Relaxed structures: Fm-3m KBr(100) on I4/mmm Rb2CaH4(001)

5 cells of KBr(100) on 5 of Rb2CaH4(001), with [03-1] along [2-10]; the film is strained by −3.6% and −3.6% in the plane and +0.5% along its normal. The learned potential PET-MAD placed the film on the substrate, for up to three pairs of terminations. DFT then relaxed up to 6 Å on each side of the interface, with the rest of the substrate held and the rest of the film rigid, and the same atoms of each slab alone.

The interface (30 Br, 15 Ca, 60 H, 30 K and 30 Rb atoms), relaxed in r2SCAN+rVV10:
165
Lattice="4.459 8.918 0 -8.918 4.459 0 0 0 53.76" pbc="T T F"
H -4.459 4.451 7.415
H 0 4.451 7.415
H -4.459 8.91 7.415
H 0 8.91 7.415
H -4.459 13.369 7.415
Rb -2.229 2.224 7.512
Rb -6.689 6.684 7.512
Rb -2.229 6.683 7.512
Rb 2.23 6.684 7.512
Rb -2.23 11.142 7.512
Ca -0.001 0.001 9.708
H -4.456 2.231 9.728
H 0.003 2.231 9.728
H -6.691 4.461 9.725
Ca -4.46 4.46 9.708
H -2.232 4.461 9.725
Ca -0.001 4.46 9.708
H 2.227 4.461 9.725
H -4.456 6.69 9.728
H 0.003 6.69 9.728
Ca -4.46 8.919 9.708
H -2.232 8.92 9.725
Ca -0.001 8.919 9.708
H 2.227 8.92 9.725
H -4.456 11.149 9.728
Rb -2.229 2.229 11.881
Rb -6.688 6.688 11.881
Rb -2.23 6.688 11.881
Rb 2.229 6.689 11.881
Rb -2.23 11.148 11.881
H 0 0 12.005
H -4.459 4.459 12.005
H 0 4.459 12.005
H -4.459 8.918 12.005
H 0 8.918 12.005
H -2.229 2.229 14.758
H -6.688 6.688 14.758
H -2.23 6.688 14.758
H 2.229 6.689 14.758
H -2.23 11.148 14.758
Rb 0 0 14.881
Rb -4.459 4.459 14.881
Rb 0 4.459 14.881
Rb -4.459 8.918 14.881
Rb 0 8.918 14.881
H -4.459 2.23 17.059
Ca -2.229 2.229 17.059
H 0 2.229 17.059
H -6.688 4.459 17.059
H -2.229 4.459 17.059
H 2.229 4.459 17.059
Ca -6.688 6.688 17.059
H -4.459 6.688 17.059
Ca -2.23 6.688 17.059
H 0 6.688 17.059
Ca 2.229 6.689 17.059
H -2.229 8.918 17.059
H 2.229 8.918 17.059
H -4.459 11.148 17.059
Ca -2.23 11.148 17.059
Rb 0 0 19.238
Rb -4.459 4.459 19.238
Rb 0 4.459 19.238
Rb -4.459 8.918 19.238
Rb 0 8.918 19.238
H -2.229 2.229 19.361
H -6.688 6.688 19.361
H -2.23 6.688 19.361
H 2.229 6.689 19.361
H -2.23 11.148 19.361
H 0 0 22.114
H -4.459 4.459 22.114
H 0 4.459 22.114
H -4.459 8.918 22.114
H 0 8.918 22.114
Rb -2.229 2.229 22.237
Rb -6.688 6.688 22.237
Rb -2.23 6.688 22.237
Rb 2.229 6.689 22.237
Rb -2.23 11.148 22.237
H -2.224 4.465 24.291
H -4.482 6.687 24.312
H -4.445 2.23 24.364
H 0.005 2.225 24.411
H -6.686 4.435 24.398
Ca -8.904 4.463 24.427
Ca -4.444 4.466 24.367
Ca -0.018 4.459 24.41
H 0.024 6.699 24.441
Ca -4.461 8.892 24.422
H -2.238 8.932 24.398
Ca -0.016 8.931 24.417
H 2.221 4.484 24.454
H 2.232 8.9 24.493
H -4.477 11.14 24.509
Rb -2.191 6.676 26.534
Rb -2.3 2.187 26.553
H -4.332 4.487 26.59
Rb -6.694 6.703 26.567
Rb 2.264 6.681 26.599
Rb -2.237 11.217 26.592
H -0.162 4.462 26.698
H -4.49 8.674 26.727
H -0.107 9.053 26.73
H -8.777 4.496 26.764
K -8.095 4.751 29.728
K -4.457 7.463 29.747
Br -4.038 10.586 29.819
Br 1.363 3.399 29.896
K -1.778 3.875 29.853
Br -4.967 4.276 29.917
Br -1.354 6.954 29.933
Br 2.2 9.644 29.851
K -0.883 10.042 29.866
K 1.748 6.512 30.168
K -4.949 4.312 33.146
Br -8.076 4.74 33.132
Br -4.494 7.441 33.125
K -4.026 10.55 33.146
K 1.309 3.384 33.175
Br -1.811 3.863 33.152
K -1.394 6.978 33.205
K 2.201 9.669 33.169
Br -0.914 10.089 33.167
Br 1.748 6.529 33.286
Br 1.295 3.414 36.466
K -1.826 3.86 36.466
Br -4.948 4.305 36.466
K -8.069 4.751 36.466
K 1.741 6.535 36.466
Br -1.381 6.981 36.466
K -4.502 7.427 36.466
Br 2.187 9.656 36.466
K -0.935 10.102 36.466
Br -4.056 10.548 36.466
K 1.295 3.414 39.757
Br -1.826 3.86 39.757
K -4.948 4.305 39.757
Br -8.069 4.751 39.757
Br 1.741 6.535 39.757
K -1.381 6.981 39.757
Br -4.502 7.427 39.757
K 2.187 9.656 39.757
Br -0.935 10.102 39.757
K -4.056 10.548 39.757
Br 1.305 3.417 43.042
Br -4.938 4.309 43.042
Br -1.371 6.984 43.042
Br 2.196 9.66 43.042
Br -4.046 10.551 43.042
K -1.816 3.863 43.051
K -8.059 4.755 43.051
K 1.751 6.538 43.051
K -4.492 7.43 43.051
K -0.924 10.105 43.051
K 1.3 3.413 46.322
Br -1.821 3.859 46.349
K -4.942 4.305 46.322
Br -8.063 4.751 46.349
Br 1.747 6.535 46.349
K -1.375 6.98 46.322
Br -4.496 7.427 46.349
K 2.192 9.655 46.322
Br -0.929 10.102 46.349
K -4.05 10.547 46.322

The strained slab of Fm-3m KBr(100) alone (30 Br and 30 K atoms), relaxed in r2SCAN+rVV10:
60
Lattice="4.459 8.918 0 -8.918 4.459 0 0 0 30.24" pbc="T T F"
Br 1.294 3.42 6.889
K -1.828 3.859 6.916
Br -4.946 4.307 6.876
K -8.064 4.756 6.906
K 1.742 6.541 6.942
Br -1.378 6.988 6.891
K -4.5 7.425 6.911
Br 2.189 9.66 6.895
K -0.935 10.108 6.918
Br -4.055 10.552 6.895
K 1.289 3.413 10.186
Br -1.829 3.862 10.198
K -4.949 4.307 10.186
Br -8.07 4.75 10.189
Br 1.737 6.536 10.204
K -1.384 6.982 10.187
Br -4.507 7.427 10.197
K 2.184 9.657 10.187
Br -0.935 10.105 10.198
K -4.059 10.546 10.185
Br 1.286 3.416 13.482
K -1.836 3.862 13.482
Br -4.957 4.308 13.482
K -8.078 4.754 13.482
K 1.732 6.537 13.482
Br -1.39 6.983 13.482
K -4.511 7.429 13.482
Br 2.177 9.659 13.482
K -0.944 10.104 13.482
Br -4.065 10.55 13.482
K 1.286 3.416 16.772
Br -1.836 3.862 16.772
K -4.957 4.308 16.772
Br -8.078 4.754 16.772
Br 1.732 6.537 16.772
K -1.39 6.983 16.772
Br -4.511 7.429 16.772
K 2.177 9.659 16.772
Br -0.944 10.104 16.772
K -4.065 10.55 16.772
Br 1.295 3.419 20.058
K -1.826 3.865 20.066
Br -4.947 4.311 20.058
K -8.068 4.757 20.066
K 1.742 6.541 20.066
Br -1.38 6.986 20.058
K -4.501 7.432 20.066
Br 2.187 9.662 20.058
K -0.934 10.108 20.066
Br -4.056 10.554 20.058
K 1.291 3.415 23.338
K -4.951 4.307 23.338
K -1.384 6.982 23.338
K 2.183 9.658 23.338
K -4.06 10.55 23.338
Br -1.83 3.862 23.364
Br -8.072 4.754 23.364
Br 1.737 6.537 23.364
Br -4.505 7.429 23.364
Br -0.938 10.104 23.364
